Relaxed structures: BaTi2Nb2O6

One point defect at a time was put into BaTi2Nb2O6: Ti vacancy; O interstitial. The perfect cell has 33 atoms. Its lattice was held, and the atoms relaxed.

BaTi2Nb2O6 (P4/mmm), relaxed in r2SCAN+D3(BJ)-ATM:
{"group": "P4/mmm", "cell": {"a": 4.097, "c": 8.175}, "sites": [["Ba", "1a", 0, 0, 0], ["Nb", "2e", 0, 0.5, 0.5], ["O", "1b", 0, 0, 0.5], ["O", "1c", 0.5, 0.5, 0], ["O", "4i", 0, 0.5, 0.2434], ["Ti", "2h", 0.5, 0.5, 0.2383]]}

A neutral Ti vacancy in BaTi2Nb2O6 (P4/mmm), 33-atom cell, relaxed in r2SCAN:
{"group": "Cmm2", "cell": {"a": 5.806, "b": 17.418, "c": 8.194}, "sites": [["Ba", "2b", 0, 0.5, 0.0262], ["Ba", "4e", 0, 0.1579, 0.0038], ["Nb", "4c", 0.25, 0.25, 0.5087], ["Nb", "8f", 0.2435, 0.414, 0.4922], ["O", "2a", 0, 0, 0.986], ["O", "2b", 0, 0.5, 0.4966], ["O", "4c", 0.25, 0.25, 0.2451], ["O", "4c", 0.25, 0.25, 0.7604], ["O", "4e", 0, 0.168, 0.498], ["O", "4e", 0, 0.3331, 0.9991], ["O", "8f", 0.2296, 0.4069, 0.2569], ["O", "8f", 0.2467, 0.0823, 0.7503], ["Ti", "2a", 0, 0, 0.7719], ["Ti", "4e", 0, 0.3271, 0.2232], ["Ti", "4e", 0, 0.3337, 0.753]]}

A neutral Ti vacancy in BaTi2Nb2O6 (P4/mmm), 33-atom cell, relaxed in PBEsol:
{"group": "Cmm2", "cell": {"a": 5.777, "b": 17.33, "c": 8.123}, "sites": [["Ba", "2b", 0, 0.5, 0.0264], ["Ba", "4e", 0, 0.1577, 0.0046], ["Nb", "4c", 0.25, 0.25, 0.5082], ["Nb", "8f", 0.2445, 0.4143, 0.4915], ["O", "2a", 0, 0, 0.9873], ["O", "2b", 0, 0.5, 0.4976], ["O", "4c", 0.25, 0.25, 0.2448], ["O", "4c", 0.25, 0.25, 0.7606], ["O", "4e", 0, 0.1678, 0.4983], ["O", "4e", 0, 0.3331, 0.9988], ["O", "8f", 0.2316, 0.408, 0.2546], ["O", "8f", 0.2473, 0.0826, 0.7514], ["Ti", "2a", 0, 0, 0.7711], ["Ti", "4e", 0, 0.3275, 0.2251], ["Ti", "4e", 0, 0.3341, 0.7544]]}

A neutral Ti vacancy in BaTi2Nb2O6 (P4/mmm), 33-atom cell, relaxed in r2SCAN+D3(BJ)-ATM:
{"group": "Cmm2", "cell": {"a": 5.795, "b": 17.384, "c": 8.175}, "sites": [["Ba", "2b", 0, 0.5, 0.0258], ["Ba", "4e", 0, 0.1581, 0.004], ["Nb", "4c", 0.25, 0.25, 0.5086], ["Nb", "8f", 0.2437, 0.4141, 0.4922], ["O", "2a", 0, 0, 0.9868], ["O", "2b", 0, 0.5, 0.4968], ["O", "4c", 0.25, 0.25, 0.2449], ["O", "4c", 0.25, 0.25, 0.7607], ["O", "4e", 0, 0.1679, 0.498], ["O", "4e", 0, 0.3331, 0.999], ["O", "8f", 0.2301, 0.4072, 0.2564], ["O", "8f", 0.2468, 0.0823, 0.7506], ["Ti", "2a", 0, 0, 0.7724], ["Ti", "4e", 0, 0.3272, 0.2233], ["Ti", "4e", 0, 0.3337, 0.7531]]}

A neutral O interstitial in BaTi2Nb2O6 (P4/mmm), 33-atom cell, relaxed in r2SCAN:
{"group": "Cmmm", "cell": {"a": 5.806, "b": 17.418, "c": 8.194}, "sites": [["Ba", "2b", 0, 0.5, 0], ["Ba", "4i", 0, 0.1691, 0], ["Nb", "4f", 0.25, 0.25, 0.5], ["Nb", "8q", 0.2295, 0.4094, 0.5], ["O", "2a", 0, 0, 0], ["O", "2c", 0, 0.5, 0.5], ["O", "2d", 0, 0, 0.5], ["O", "4i", 0, 0.3351, 0], ["O", "4j", 0, 0.1671, 0.5], ["O", "8m", 0.25, 0.25, 0.2433], ["O", "16r", 0.2467, 0.0826, 0.244], ["Ti", "4k", 0, 0, 0.2352], ["Ti", "8n", 0, 0.3335, 0.2403]]}

A neutral O interstitial in BaTi2Nb2O6 (P4/mmm), 33-atom cell, relaxed in PBEsol:
{"group": "Cmmm", "cell": {"a": 5.777, "b": 17.33, "c": 8.123}, "sites": [["Ba", "2b", 0, 0.5, 0], ["Ba", "4i", 0, 0.1689, 0], ["Nb", "4f", 0.25, 0.25, 0.5], ["Nb", "8q", 0.2319, 0.4102, 0.5], ["O", "2a", 0, 0, 0], ["O", "2c", 0, 0.5, 0.5], ["O", "2d", 0, 0, 0.5], ["O", "4i", 0, 0.3344, 0], ["O", "4j", 0, 0.1674, 0.5], ["O", "8m", 0.25, 0.25, 0.2429], ["O", "16r", 0.2477, 0.0829, 0.2428], ["Ti", "4k", 0, 0, 0.237], ["Ti", "8n", 0, 0.3335, 0.2402]]}

A neutral O interstitial in BaTi2Nb2O6 (P4/mmm), 33-atom cell, relaxed in r2SCAN+D3(BJ)-ATM:
{"group": "Cmmm", "cell": {"a": 5.795, "b": 17.384, "c": 8.175}, "sites": [["Ba", "2b", 0, 0.5, 0], ["Ba", "4i", 0, 0.1691, 0], ["Nb", "4f", 0.25, 0.25, 0.5], ["Nb", "8q", 0.2296, 0.4094, 0.5], ["O", "2a", 0, 0, 0], ["O", "2c", 0, 0.5, 0.5], ["O", "2d", 0, 0, 0.5], ["O", "4i", 0, 0.335, 0], ["O", "4j", 0, 0.1671, 0.5], ["O", "8m", 0.25, 0.25, 0.243], ["O", "16r", 0.2468, 0.0826, 0.2437], ["Ti", "4k", 0, 0, 0.2353], ["Ti", "8n", 0, 0.3335, 0.2402]]}
